Relaxed structures: Sb(0001) on MoN(10−11) (δ-MoN structure)

The metal film is strained to fit the substrate, and the learned potential PET-MAD placed it. DFT then relaxed the substrate's upper half and the film's two nearest planes, with the rest of the film rigid.

The substrate's slab alone (72 Mo and 72 N atoms), relaxed in r2SCAN+rVV10:
144
Lattice="-10.0684 5.3475 0 -3.948 -10.6949 0 0 0 32.4151" pbc="T T F"
N -8.979 -6.489 5.5
N -10.013 -3.821 5.52
N -1.985 -3.822 5.52
N -11.019 -1.142 5.5
N -2.991 -1.142 5.5
N -4.025 1.526 5.52
Mo -5.889 -8.374 5.948
Mo -7.929 -3.026 5.948
Mo -9.969 2.321 5.948
N -3.917 -7.619 6.035
Mo -10.819 -5.67 5.96
Mo -6.925 -5.705 5.964
Mo -2.791 -5.67 5.96
N -12.954 -4.945 6.04
N -4.926 -4.945 6.04
Mo -11.844 -2.978 5.959
Mo -3.816 -2.978 5.959
N -5.957 -2.271 6.035
Mo -8.965 -0.358 5.964
Mo -0.937 -0.358 5.964
Mo -4.831 -0.323 5.96
N -6.966 0.403 6.04
Mo -5.856 2.369 5.959
N -7.997 3.076 6.035
N -6.948 -7.266 7.401
N -7.985 -4.558 7.403
N -8.989 -1.918 7.401
N -0.96 -1.918 7.401
N -10.025 0.79 7.403
N -1.997 0.79 7.403
Mo -3.949 -9.185 7.502
Mo -4.981 -6.474 7.509
Mo -5.989 -3.837 7.502
Mo -7.021 -1.127 7.509
Mo -8.029 1.51 7.502
Mo -9.062 4.221 7.509
Mo -9.021 -6.511 7.582
Mo -10.037 -3.823 7.6
Mo -2.009 -3.823 7.6
Mo -11.061 -1.164 7.582
Mo -3.033 -1.164 7.582
Mo -4.049 1.525 7.6
N -10.971 -5.715 8.037
N -2.943 -5.715 8.037
N -11.995 -3.05 8.037
N -3.966 -3.05 8.037
N -4.983 -0.368 8.037
N -6.006 2.297 8.037
N -4.725 -7.934 9.15
N -6.765 -2.587 9.15
N -8.805 2.761 9.15
N -13.87 -5.287 9.165
N -5.841 -5.287 9.165
N -7.881 0.061 9.165
Mo -6.732 -7.289 9.602
Mo -11.807 -4.519 9.644
Mo -3.779 -4.519 9.644
Mo -7.836 -4.395 9.602
Mo -8.772 -1.941 9.602
Mo -0.744 -1.941 9.602
Mo -5.819 0.829 9.644
Mo -9.876 0.952 9.602
Mo -1.848 0.952 9.602
Mo -2.718 -7.163 9.653
Mo -4.758 -1.815 9.653
Mo -6.798 3.532 9.653
N -8.724 -6.391 9.768
N -10.764 -1.044 9.768
N -2.736 -1.044 9.768
N -9.87 -3.765 9.885
N -1.842 -3.766 9.885
N -3.882 1.582 9.885
N -11.9 -6.087 11.132
N -3.872 -6.087 11.132
N -12.877 -3.375 11.139
N -4.849 -3.375 11.139
N -5.912 -0.739 11.132
N -6.889 1.972 11.139
Mo -4.841 -8.049 11.316
Mo -8.877 -7.897 11.313
Mo -9.86 -5.376 11.308
Mo -13.946 -5.258 11.3
Mo -5.918 -5.258 11.3
Mo -6.881 -2.701 11.316
Mo -10.917 -2.549 11.313
Mo -2.888 -2.549 11.313
Mo -11.9 -0.029 11.308
Mo -3.871 -0.029 11.308
Mo -7.958 0.09 11.3
Mo -8.921 2.646 11.316
N -6.811 -7.203 11.767
N -7.895 -4.543 11.78
N -8.851 -1.856 11.767
N -0.823 -1.856 11.767
N -9.935 0.804 11.78
N -1.907 0.804 11.78
N -9.707 -6.772 12.942
N -10.686 -4.08 12.88
N -2.658 -4.08 12.88
N -11.747 -1.425 12.942
N -3.718 -1.425 12.942
N -4.698 1.267 12.88
Mo -11.668 -5.932 13.35
Mo -3.64 -5.932 13.35
Mo -5.68 -0.584 13.35
Mo -6.636 -8.658 13.449
Mo -7.661 -6.001 13.428
Mo -12.649 -3.357 13.352
Mo -4.621 -3.357 13.352
Mo -8.677 -3.31 13.449
Mo -9.701 -0.654 13.428
Mo -1.673 -0.654 13.428
Mo -10.717 2.037 13.449
Mo -6.661 1.99 13.352
N -4.639 -7.912 13.531
N -13.722 -5.23 13.524
N -5.694 -5.23 13.524
N -6.679 -2.565 13.531
N -7.734 0.117 13.524
N -8.72 2.783 13.531
N -7.701 -7.533 14.907
N -8.716 -4.869 14.906
N -9.741 -2.186 14.907
N -1.713 -2.186 14.907
N -10.756 0.478 14.906
N -2.728 0.478 14.906
Mo -4.699 -9.447 14.989
Mo -9.84 -6.82 14.985
Mo -5.709 -6.788 14.977
Mo -10.861 -4.153 14.987
Mo -2.833 -4.153 14.987
Mo -6.739 -4.099 14.989
Mo -11.88 -1.473 14.985
Mo -3.852 -1.473 14.985
Mo -7.749 -1.44 14.977
Mo -8.779 1.248 14.989
Mo -4.873 1.195 14.987
Mo -9.789 3.907 14.977
N -11.684 -5.991 15.433
N -3.656 -5.991 15.433
N -12.696 -3.323 15.435
N -4.668 -3.323 15.435
N -5.696 -0.643 15.433
N -6.708 2.024 15.435

The strained film alone (48 Sb atoms), relaxed in r2SCAN+rVV10:
48
Lattice="-10.0684 5.3475 0 -3.948 -10.6949 0 0 0 32.4151" pbc="T T F"
Sb -3.462 -8.061 17.521
Sb -7.731 -7.393 17.521
Sb -4.992 -4.051 17.521
Sb -9.261 -3.382 17.521
Sb -2.253 -0.709 17.521
Sb -6.522 -0.04 17.521
Sb -10.791 0.628 17.521
Sb -8.052 3.97 17.521
Sb -5.793 -8.95 19.044
Sb -3.054 -5.608 19.044
Sb -7.323 -4.94 19.044
Sb -11.592 -4.271 19.045
Sb -4.584 -1.598 19.045
Sb -8.853 -0.929 19.044
Sb -6.114 2.413 19.044
Sb -10.383 3.081 19.044
Sb -5.374 -6.494 21.375
Sb -9.643 -5.826 21.375
Sb -13.913 -5.157 21.375
Sb -2.635 -3.152 21.375
Sb -6.904 -2.484 21.375
Sb -11.174 -1.815 21.375
Sb -4.165 0.858 21.375
Sb -8.435 1.527 21.375
Sb -3.441 -8.054 22.885
Sb -7.71 -7.386 22.885
Sb -4.971 -4.043 22.885
Sb -9.241 -3.375 22.885
Sb -2.232 -0.701 22.885
Sb -6.501 -0.033 22.885
Sb -10.771 0.636 22.885
Sb -8.032 3.978 22.885
Sb -5.777 -8.945 25.156
Sb -3.038 -5.603 25.156
Sb -7.307 -4.935 25.156
Sb -11.577 -4.266 25.156
Sb -4.568 -1.593 25.156
Sb -8.838 -0.924 25.156
Sb -6.099 2.418 25.156
Sb -10.368 3.087 25.156
Sb -5.374 -6.494 26.666
Sb -9.643 -5.826 26.666
Sb -13.913 -5.157 26.666
Sb -2.635 -3.152 26.666
Sb -6.904 -2.484 26.666
Sb -11.174 -1.815 26.666
Sb -4.165 0.858 26.666
Sb -8.435 1.527 26.666
